Relaxed structures: P-3m1 MgBr2(0001) on P42/mnm SnO2(110)

8 cells of MgBr2(0001) on 5 of SnO2(110), with [1-100] along [1-10]; the film is strained by +4.8% and +1.5% in the plane and −2.1% along its normal. The learned potential PET-MAD placed the film on the substrate, for up to three pairs of terminations. DFT then relaxed up to 6 Å on each side of the interface, with the rest of the substrate held and the rest of the film rigid, and the same atoms of each slab alone.

The interface (48 Br, 24 Mg, 120 O and 60 Sn atoms), relaxed in r2SCAN+rVV10:
252
Lattice="0 6.7203 0 -16.0241 0 0 0 0 50.4" pbc="T T F"
O -12.82 0 6.585
O -9.616 0 6.585
O -6.411 0 6.585
O -3.206 0 6.585
O -0.001 0 6.585
Sn -14.422 6.716 7.75
Sn -11.217 6.716 7.75
Sn -8.012 6.716 7.75
Sn -4.808 6.716 7.75
Sn -1.603 6.716 7.75
O -14.422 2.111 7.758
O -11.217 2.111 7.758
O -8.012 2.111 7.758
O -4.807 2.111 7.758
O -1.602 2.111 7.758
O -14.422 4.6 7.755
O -11.218 4.6 7.755
O -8.013 4.6 7.755
O -4.808 4.6 7.755
O -1.603 4.6 7.755
Sn -12.82 3.356 8.02
Sn -9.616 3.356 8.02
Sn -6.411 3.356 8.02
Sn -3.206 3.356 8.02
Sn -0.001 3.356 8.02
O -12.818 6.716 9.197
O -9.613 6.716 9.197
O -6.408 6.716 9.197
O -3.203 6.716 9.197
O 0.001 6.716 9.197
O -12.82 3.359 10.013
O -9.615 3.359 10.013
O -6.41 3.359 10.013
O -3.205 3.359 10.013
O -0.001 3.359 10.013
Sn -12.819 6.718 11.244
Sn -9.615 6.718 11.244
Sn -6.41 6.718 11.244
Sn -3.205 6.718 11.244
Sn 0 6.718 11.244
O -14.422 1.313 11.291
O -11.217 1.313 11.291
O -8.012 1.313 11.291
O -4.807 1.313 11.291
O -1.602 1.313 11.291
Sn -14.422 3.358 11.333
Sn -11.217 3.358 11.333
Sn -8.012 3.358 11.333
Sn -4.808 3.358 11.333
Sn -1.603 3.358 11.333
O -14.422 5.403 11.292
O -11.217 5.403 11.292
O -8.012 5.403 11.292
O -4.807 5.403 11.292
O -1.603 5.403 11.292
O -12.819 3.36 12.59
O -9.614 3.36 12.59
O -6.41 3.36 12.59
O -3.205 3.36 12.59
O 0 3.36 12.59
O -12.819 0 13.338
O -9.614 0 13.338
O -6.41 0 13.338
O -3.205 0 13.338
O 0 0 13.338
Sn -14.422 0 14.644
Sn -11.217 0 14.644
Sn -8.012 0 14.644
Sn -4.807 0 14.644
Sn -1.602 0 14.644
O -14.422 2.054 14.644
O -11.217 2.054 14.644
O -8.012 2.054 14.644
O -4.807 2.054 14.644
O -1.602 2.054 14.644
Sn -12.819 3.36 14.644
Sn -9.614 3.36 14.644
Sn -6.41 3.36 14.644
Sn -3.205 3.36 14.644
Sn 0 3.36 14.644
O -14.422 4.666 14.644
O -11.217 4.666 14.644
O -8.012 4.666 14.644
O -4.807 4.666 14.644
O -1.602 4.666 14.644
O -12.819 0 15.95
O -9.614 0 15.95
O -6.41 0 15.95
O -3.205 0 15.95
O 0 0 15.95
O -12.819 3.36 16.698
O -9.614 3.36 16.698
O -6.41 3.36 16.698
O -3.205 3.36 16.698
O 0 3.36 16.698
Sn -12.819 0 18.004
Sn -9.614 0 18.004
Sn -6.41 0 18.004
Sn -3.205 0 18.004
Sn 0 0 18.004
O -14.422 1.306 18.004
O -11.217 1.306 18.004
O -8.012 1.306 18.004
O -4.807 1.306 18.004
O -1.602 1.306 18.004
Sn -14.422 3.36 18.004
Sn -11.217 3.36 18.004
Sn -8.012 3.36 18.004
Sn -4.807 3.36 18.004
Sn -1.602 3.36 18.004
O -14.422 5.414 18.004
O -11.217 5.414 18.004
O -8.012 5.414 18.004
O -4.807 5.414 18.004
O -1.602 5.414 18.004
O -12.819 3.36 19.31
O -9.614 3.36 19.31
O -6.41 3.36 19.31
O -3.205 3.36 19.31
O 0 3.36 19.31
O -12.819 0 20.058
O -9.614 0 20.058
O -6.41 0 20.058
O -3.205 0 20.058
O 0 0 20.058
Sn -14.421 0.002 21.32
Sn -11.217 0.002 21.32
Sn -8.012 0.001 21.32
Sn -4.807 0 21.32
Sn -1.602 0.001 21.32
O -4.807 2.043 21.349
O -14.42 2.045 21.361
O -11.219 2.045 21.361
O -8.015 2.044 21.353
O -1.599 2.044 21.354
Sn -12.819 3.365 21.402
Sn -9.614 3.362 21.401
Sn -6.41 3.358 21.4
Sn -3.205 3.358 21.4
Sn 0 3.362 21.401
O -14.423 4.679 21.351
O -11.215 4.679 21.351
O -8.009 4.678 21.358
O -4.807 4.678 21.362
O -1.605 4.678 21.358
O -6.41 0.014 22.645
O -3.205 0.014 22.645
O -12.819 6.707 22.646
O -9.615 6.718 22.645
O 0 6.717 22.645
O -6.409 3.343 23.437
O -3.205 3.344 23.438
O -12.819 3.384 23.441
O -9.615 3.368 23.439
O 0.001 3.369 23.439
Sn -9.614 0 24.635
Sn -6.409 0.013 24.636
Sn -3.205 0.012 24.636
Sn -12.819 6.711 24.637
Sn 0 6.719 24.635
O -14.422 1.242 24.843
O -11.216 1.242 24.844
O -4.807 5.486 24.832
O -8.011 1.255 24.888
O -4.807 1.261 24.915
O -1.603 1.254 24.886
Sn -14.421 3.351 24.883
Sn -11.217 3.352 24.883
Sn -8.011 3.368 24.879
Sn -4.807 3.378 24.879
Sn -1.603 3.368 24.879
O -14.421 5.466 24.907
O -11.217 5.467 24.906
O -8.013 5.479 24.858
O -1.601 5.478 24.86
O -12.819 3.286 26.05
O -9.613 3.343 26.047
O -0.001 3.339 26.047
O -6.409 3.429 26.045
O -3.205 3.426 26.044
Br -6.799 1.637 28.557
Br -2.784 1.639 28.557
Br -14.801 1.68 28.55
Br -10.807 1.679 28.551
Br -12.803 5.144 28.58
Br -8.786 5.111 28.576
Br -4.792 5.082 28.57
Br -0.798 5.114 28.577
Mg -12.804 2.836 29.969
Mg -8.802 2.822 29.973
Mg -4.792 2.809 29.975
Mg -0.781 2.824 29.973
Mg -14.806 6.212 30.069
Mg -10.802 6.211 30.069
Mg -6.795 6.178 30.063
Mg -2.788 6.18 30.063
Br -12.804 0.628 31.51
Br -8.803 0.611 31.505
Br -4.792 0.594 31.501
Br -0.78 0.612 31.505
Br -14.805 3.94 31.453
Br -10.803 3.939 31.453
Br -6.796 3.914 31.458
Br -2.788 3.915 31.457
Br -14.805 1.664 34.712
Br -10.799 1.664 34.712
Br -6.793 1.664 34.712
Br -2.787 1.664 34.712
Br -12.802 5.024 34.712
Br -8.796 5.024 34.712
Br -4.79 5.024 34.712
Br -0.784 5.024 34.712
Mg -12.802 2.786 36.167
Mg -8.796 2.786 36.167
Mg -4.79 2.786 36.167
Mg -0.784 2.786 36.167
Mg -14.805 6.146 36.167
Mg -10.799 6.146 36.167
Mg -6.793 6.146 36.167
Mg -2.787 6.146 36.167
Br -12.802 0.549 37.622
Br -8.796 0.549 37.622
Br -4.79 0.549 37.622
Br -0.784 0.549 37.622
Br -14.805 3.909 37.622
Br -10.799 3.909 37.622
Br -6.793 3.909 37.622
Br -2.787 3.909 37.622
Br -14.811 1.634 40.868
Br -10.805 1.634 40.868
Br -6.799 1.634 40.868
Br -2.793 1.634 40.868
Br -12.808 4.994 40.868
Br -8.802 4.994 40.868
Br -4.796 4.994 40.868
Br -0.79 4.994 40.868
Mg -12.812 2.753 42.322
Mg -8.806 2.753 42.322
Mg -4.8 2.753 42.322
Mg -0.793 2.753 42.322
Mg -14.815 6.113 42.322
Mg -10.809 6.113 42.322
Mg -6.803 6.113 42.322
Mg -2.796 6.113 42.322
Br -12.808 0.515 43.786
Br -8.802 0.515 43.786
Br -4.796 0.515 43.786
Br -0.79 0.515 43.786
Br -14.811 3.875 43.786
Br -10.805 3.875 43.786
Br -6.799 3.875 43.786
Br -2.793 3.875 43.786

The strained slab of P-3m1 MgBr2(0001) alone (48 Br and 24 Mg atoms), relaxed in r2SCAN+rVV10:
72
Lattice="0 6.7203 0 -16.0241 0 0 0 0 28.8" pbc="T T F"
Br -14.805 1.693 6.791
Br -10.8 1.694 6.791
Br -6.793 1.693 6.791
Br -2.788 1.694 6.791
Br -12.802 5.057 6.791
Br -8.796 5.054 6.792
Br -4.79 5.055 6.792
Br -0.783 5.054 6.793
Mg -12.804 2.819 8.253
Mg -8.798 2.816 8.254
Mg -4.792 2.818 8.255
Mg -0.786 2.816 8.254
Mg -14.807 6.178 8.258
Mg -10.801 6.178 8.257
Mg -6.795 6.177 8.257
Mg -2.789 6.178 8.257
Br -12.802 0.576 9.71
Br -8.797 0.573 9.71
Br -4.79 0.574 9.71
Br -0.784 0.573 9.71
Br -14.806 3.932 9.708
Br -10.799 3.933 9.709
Br -6.794 3.931 9.709
Br -2.788 3.932 9.708
Br -14.802 1.652 12.935
Br -10.795 1.652 12.935
Br -6.789 1.652 12.935
Br -2.783 1.652 12.935
Br -12.799 5.013 12.935
Br -8.792 5.013 12.935
Br -4.786 5.013 12.935
Br -0.78 5.013 12.935
Mg -12.798 2.774 14.39
Mg -8.792 2.774 14.39
Mg -4.786 2.774 14.39
Mg -0.78 2.774 14.39
Mg -14.801 6.134 14.39
Mg -10.795 6.134 14.39
Mg -6.789 6.134 14.39
Mg -2.783 6.134 14.39
Br -12.798 0.537 15.845
Br -8.792 0.537 15.845
Br -4.786 0.537 15.845
Br -0.78 0.537 15.845
Br -14.801 3.897 15.845
Br -10.795 3.897 15.845
Br -6.789 3.897 15.845
Br -2.783 3.897 15.845
Br -14.807 1.622 19.09
Br -10.802 1.622 19.09
Br -6.795 1.622 19.09
Br -2.789 1.622 19.09
Br -12.805 4.982 19.09
Br -8.799 4.982 19.09
Br -4.792 4.982 19.09
Br -0.786 4.982 19.09
Mg -12.808 2.741 20.545
Mg -8.802 2.741 20.545
Mg -4.796 2.741 20.545
Mg -0.79 2.741 20.545
Mg -14.811 6.101 20.545
Mg -10.805 6.101 20.545
Mg -6.799 6.101 20.545
Mg -2.793 6.101 20.545
Br -12.805 0.503 22.009
Br -8.799 0.503 22.009
Br -4.793 0.503 22.009
Br -0.786 0.503 22.009
Br -14.808 3.863 22.009
Br -10.802 3.863 22.009
Br -6.795 3.863 22.009
Br -2.789 3.863 22.009
